Relaxed structures from a DFT study of the recoil ejection of F from the surface of initially bare TiN(100), then modified (added F: 8.4 per nm²)

They can include metastable forms, forms that only their symmetry keeps from distorting, and reference structures, such as a clean host or a free molecule. Many lattices were held, and may come from another functional. Learned potentials proposed many of the starting structures, and made any amorphous part.

A slab (6 F, 32 N and 32 Ti atoms), relaxed in r2SCAN with the first 32 atoms held:
70
Lattice="8.4487 0 0 0 8.4487 0 0 0 22.3" pbc="T T F"
N 0 0 2
Ti 2.112 0 2
N 4.224 0 2
Ti 6.337 0 2
Ti 0 2.112 2
N 2.112 2.112 2
Ti 4.224 2.112 2
N 6.337 2.112 2
N 0 4.224 2
Ti 2.112 4.224 2
N 4.224 4.224 2
Ti 6.337 4.224 2
Ti 0 6.337 2
N 2.112 6.337 2
Ti 4.224 6.337 2
N 6.337 6.337 2
Ti 0 0 4.112
N 2.112 0 4.112
Ti 4.224 0 4.112
N 6.337 0 4.112
N 0 2.112 4.112
Ti 2.112 2.112 4.112
N 4.224 2.112 4.112
Ti 6.337 2.112 4.112
Ti 0 4.224 4.112
N 2.112 4.224 4.112
Ti 4.224 4.224 4.112
N 6.337 4.224 4.112
N 0 6.337 4.112
Ti 2.112 6.337 4.112
N 4.224 6.337 4.112
Ti 6.337 6.337 4.112
N 0 0 6.257
Ti 2.112 0 6.272
N 4.224 0 6.257
Ti 6.336 0 6.272
Ti 0 2.139 6.256
N 2.112 2.11 6.281
Ti 4.224 2.139 6.256
N 6.337 2.11 6.281
N 0 4.224 6.279
Ti 2.112 4.224 6.252
N 4.224 4.224 6.279
Ti 6.337 4.224 6.252
Ti 0 6.31 6.256
N 2.112 6.339 6.281
Ti 4.224 6.31 6.256
N 6.336 6.339 6.281
Ti 0 0 8.261
N 2.112 0 8.342
Ti 4.224 0 8.261
N 6.336 0 8.342
N 0 2.102 8.338
N 4.224 2.102 8.338
N 2.112 4.224 8.334
N 6.336 4.224 8.334
N 0 6.347 8.338
N 4.224 6.347 8.338
Ti 2.112 2.109 8.623
Ti 6.337 2.109 8.623
Ti 0 4.224 8.592
Ti 4.224 4.224 8.592
Ti 2.112 6.34 8.622
Ti 6.336 6.339 8.622
F 2.112 2.02 10.391
F 6.337 2.02 10.391
F 0 4.223 10.359
F 4.224 4.223 10.359
F 2.112 6.426 10.39
F 6.336 6.427 10.39
